Relaxed crystal structures

GeSe2 (P-3m1), relaxed in r2SCAN+rVV10:
{"group": "P-3m1", "cell": {"a": 3.598, "c": 6.153}, "sites": [["Ge", "1a", 0, 0, 0], ["Se", "2d", "1/3", "2/3", 0.2421]]}

GeSe2 (P-3m1), relaxed in optB88-vdW:
{"group": "P-3m1", "cell": {"a": 3.652, "c": 6.106}, "sites": [["Ge", "1a", 0, 0, 0], ["Se", "2d", "1/3", "2/3", 0.2506]]}
